Relaxed structures: F-43m AlP(110) on I41/amd TiO2(112)

4 cells of AlP(110) on 3 of TiO2(112), with [001] along [11-1]; the film is strained by +3.9% and −0.1% in the plane and −0.5% along its normal. The learned potential PET-MAD placed the film on the substrate, for up to three pairs of terminations. DFT then relaxed up to 6 Å on each side of the interface, with the rest of the substrate held and the rest of the film rigid, and the same atoms of each slab alone.

The interface (40 Al, 96 O, 40 P and 48 Ti atoms), relaxed in r2SCAN+rVV10:
224
Lattice="0 5.4594 0 -16.0597 0 0 0 0 50.4" pbc="T T F"
O -10.784 2.22 6.714
O -5.431 2.22 6.714
O -0.078 2.22 6.714
O -11.97 4.95 6.716
O -6.616 4.95 6.716
O -1.263 4.95 6.716
Ti -11.832 1.005 7.701
Ti -6.478 1.005 7.701
Ti -1.125 1.005 7.701
Ti -10.923 3.733 7.701
Ti -5.57 3.733 7.701
Ti -0.217 3.733 7.701
O -15.993 0.151 8.695
O -10.64 0.151 8.695
O -5.286 0.151 8.695
O -12.113 2.88 8.696
O -6.76 2.88 8.696
O -1.406 2.88 8.696
O -13.38 0.786 8.956
O -8.027 0.786 8.956
O -2.674 0.786 8.956
O -14.726 3.515 8.958
O -9.373 3.515 8.958
O -4.019 3.515 8.958
Ti -13.465 2.453 9.983
Ti -8.112 2.453 9.983
Ti -2.759 2.453 9.983
Ti -14.641 5.182 9.98
Ti -9.287 5.182 9.98
Ti -3.934 5.182 9.98
O -14.734 1.464 10.949
O -9.381 1.464 10.949
O -4.028 1.464 10.949
O -13.372 4.193 10.95
O -8.019 4.193 10.95
O -2.665 4.193 10.95
O -12.069 2.121 11.333
O -6.716 2.121 11.333
O -1.363 2.121 11.333
O -16.037 4.851 11.332
O -10.683 4.851 11.332
O -5.33 4.851 11.332
Ti -10.707 1.102 12.295
Ti -5.353 1.102 12.295
Ti 0 1.102 12.295
Ti -12.045 3.832 12.295
Ti -6.692 3.832 12.295
Ti -1.338 3.832 12.295
O -12.045 0.102 13.268
O -6.692 0.102 13.268
O -1.338 0.102 13.268
O -10.707 2.831 13.268
O -5.353 2.831 13.268
O 0 2.831 13.268
O -14.721 0.79 13.655
O -9.368 0.79 13.655
O -4.015 0.79 13.655
O -13.383 3.52 13.655
O -8.03 3.52 13.655
O -2.677 3.52 13.655
Ti -14.721 2.519 14.628
Ti -9.368 2.519 14.628
Ti -4.015 2.519 14.628
Ti -13.383 5.249 14.628
Ti -8.03 5.249 14.628
Ti -2.677 5.249 14.628
O -13.383 1.519 15.601
O -8.03 1.519 15.601
O -2.677 1.519 15.601
O -14.721 4.249 15.601
O -9.368 4.249 15.601
O -4.015 4.249 15.601
O -10.707 2.208 15.988
O -5.353 2.208 15.988
O 0 2.208 15.988
O -12.045 4.937 15.988
O -6.692 4.937 15.988
O -1.338 4.937 15.988
Ti -12.045 1.207 16.961
Ti -6.692 1.207 16.961
Ti -1.338 1.207 16.961
Ti -10.707 3.937 16.961
Ti -5.353 3.937 16.961
Ti 0 3.937 16.961
O -10.707 0.207 17.933
O -5.353 0.207 17.933
O 0 0.207 17.933
O -12.045 2.937 17.933
O -6.692 2.937 17.933
O -1.338 2.937 17.933
O -13.383 0.895 18.321
O -8.03 0.895 18.321
O -2.677 0.895 18.321
O -14.721 3.625 18.321
O -9.368 3.625 18.321
O -4.015 3.625 18.321
Ti -13.383 2.625 19.294
Ti -8.03 2.625 19.294
Ti -2.677 2.625 19.294
Ti -14.721 5.354 19.294
Ti -9.368 5.354 19.294
Ti -4.015 5.354 19.294
O -7.961 4.358 20.221
O -14.689 1.612 20.349
O -9.356 1.613 20.332
O -4.003 1.623 20.307
O -13.391 4.338 20.28
O -2.645 4.359 20.261
O -12.017 2.346 20.625
O -6.656 2.252 20.661
O -1.315 2.285 20.71
O -16.028 5.024 20.742
O -10.666 5.01 20.706
O -5.281 4.991 20.696
Ti -5.343 1.286 21.6
Ti -10.788 1.359 21.588
Ti -6.651 3.974 21.564
Ti -1.366 4.019 21.599
Ti -11.999 4.061 21.608
Ti -16.011 1.295 21.677
O -12.226 0.327 22.457
O -6.597 0.182 22.603
O -1.229 0.225 22.745
O -10.808 3.003 22.734
O -5.47 2.969 22.79
O -0.194 2.982 22.791
O -8.208 3.667 22.759
O -2.823 3.753 22.933
O -3.992 1.047 23.002
O -13.486 3.676 23.018
O -9.652 0.925 23.091
O -14.695 1.14 23.183
Ti -8.178 5.424 23.553
Ti -2.757 0.019 23.767
Ti -14.83 2.89 23.946
Ti -13.373 5.361 23.908
Ti -9.227 2.646 24.003
Ti -4.093 2.817 24.052
O -7.834 1.564 24.558
O -2.468 1.737 24.86
O -15.073 4.506 24.922
O -12.057 5.002 25.022
O -8.455 4.549 25.122
O -3.828 4.451 25.095
Al -15.657 0.107 26.238
Al -7.955 0.479 26.248
P -5.611 1.598 26.214
P -13.958 1.751 26.184
P -1.869 1.189 26.341
P -9.97 1.831 26.378
Al -11.872 0.479 26.474
Al -3.984 5.442 26.597
Al -5.873 2.878 28.189
Al -1.81 2.868 28.199
Al -13.878 3.032 28.204
P -15.92 4.291 28.21
P -7.789 4.404 28.183
Al -9.839 3.155 28.27
P -11.907 4.411 28.282
P -3.837 4.098 28.43
P -13.892 1.608 30.127
P -9.85 1.628 30.139
Al -15.873 0.232 30.155
Al -7.851 0.241 30.152
Al -3.85 0.235 30.183
Al -11.867 0.307 30.197
P -1.814 1.535 30.154
P -5.858 1.559 30.17
Al -13.877 2.975 32.081
Al -9.862 2.975 32.081
Al -5.847 2.975 32.081
Al -1.832 2.975 32.081
P -15.884 4.309 32.081
P -11.869 4.309 32.081
P -7.854 4.309 32.081
P -3.839 4.309 32.081
Al -15.884 0.246 34.002
Al -11.869 0.246 34.002
Al -7.854 0.246 34.002
Al -3.839 0.246 34.002
P -13.877 1.579 34.003
P -9.862 1.579 34.003
P -5.847 1.579 34.003
P -1.832 1.579 34.003
Al -13.877 2.975 35.924
Al -9.862 2.975 35.924
Al -5.847 2.975 35.924
Al -1.832 2.975 35.924
P -15.884 4.309 35.924
P -11.869 4.309 35.924
P -7.854 4.309 35.924
P -3.839 4.309 35.924
Al -15.884 0.246 37.845
Al -11.869 0.246 37.845
Al -7.854 0.246 37.845
Al -3.839 0.246 37.845
P -13.877 1.579 37.845
P -9.862 1.579 37.845
P -5.847 1.579 37.845
P -1.832 1.579 37.845
Al -13.876 2.989 39.743
Al -9.861 2.989 39.743
Al -5.846 2.989 39.743
Al -1.831 2.989 39.743
P -15.884 4.331 39.777
P -11.869 4.331 39.777
P -7.854 4.331 39.777
P -3.84 4.331 39.777
P -13.879 1.577 41.676
P -9.864 1.577 41.676
P -5.849 1.577 41.676
P -1.834 1.577 41.676
Al -15.884 0.248 41.752
Al -11.87 0.248 41.752
Al -7.855 0.248 41.752
Al -3.84 0.248 41.752
Al -13.879 3.375 43.169
Al -9.864 3.375 43.169
Al -5.849 3.375 43.169
Al -1.834 3.375 43.169
P -15.886 4.44 43.747
P -11.871 4.44 43.747
P -7.856 4.44 43.747
P -3.841 4.44 43.747

The strained slab of F-43m AlP(110) alone (40 Al and 40 P atoms), relaxed in r2SCAN+rVV10:
80
Lattice="0 5.4594 0 -16.0597 0 0 0 0 30.72" pbc="T T F"
P -13.862 1.71 6.578
P -9.847 1.71 6.575
P -5.832 1.713 6.577
P -1.817 1.712 6.577
Al -15.872 0.648 7.155
Al -11.857 0.648 7.155
Al -7.841 0.649 7.155
Al -3.827 0.65 7.154
Al -13.859 2.98 8.57
Al -9.843 2.98 8.568
Al -5.829 2.981 8.569
Al -1.815 2.981 8.57
P -15.868 4.308 8.648
P -11.851 4.308 8.647
P -7.838 4.309 8.648
P -3.823 4.31 8.647
P -13.863 1.603 10.547
P -9.848 1.603 10.546
P -5.833 1.605 10.546
P -1.817 1.603 10.546
Al -15.871 0.26 10.582
Al -11.855 0.259 10.582
Al -7.841 0.261 10.582
Al -3.825 0.261 10.582
Al -13.865 2.975 12.48
Al -9.85 2.975 12.48
Al -5.835 2.975 12.48
Al -1.821 2.975 12.48
P -15.873 4.309 12.48
P -11.858 4.309 12.48
P -7.843 4.309 12.48
P -3.828 4.309 12.48
Al -15.873 0.245 14.401
Al -11.858 0.245 14.401
Al -7.843 0.245 14.401
Al -3.828 0.245 14.401
P -13.865 1.579 14.401
P -9.85 1.579 14.401
P -5.836 1.579 14.401
P -1.821 1.579 14.401
Al -13.865 2.975 16.322
Al -9.85 2.975 16.322
Al -5.835 2.975 16.322
Al -1.821 2.975 16.322
P -15.873 4.309 16.322
P -11.858 4.309 16.322
P -7.843 4.309 16.322
P -3.828 4.309 16.322
Al -15.873 0.245 18.243
Al -11.858 0.245 18.243
Al -7.843 0.245 18.243
Al -3.828 0.245 18.243
P -13.865 1.579 18.243
P -9.85 1.579 18.243
P -5.836 1.579 18.243
P -1.821 1.579 18.243
Al -13.865 2.988 20.141
Al -9.85 2.988 20.141
Al -5.835 2.988 20.141
Al -1.82 2.988 20.141
P -15.873 4.33 20.175
P -11.858 4.33 20.175
P -7.843 4.33 20.175
P -3.828 4.33 20.175
P -13.867 1.576 22.075
P -9.852 1.576 22.075
P -5.838 1.576 22.075
P -1.823 1.576 22.075
Al -15.873 0.247 22.15
Al -11.858 0.247 22.15
Al -7.843 0.247 22.15
Al -3.829 0.247 22.15
Al -13.867 3.375 23.568
Al -9.852 3.375 23.568
Al -5.838 3.375 23.568
Al -1.823 3.375 23.568
P -15.875 4.44 24.145
P -11.86 4.44 24.145
P -7.845 4.44 24.145
P -3.83 4.44 24.145
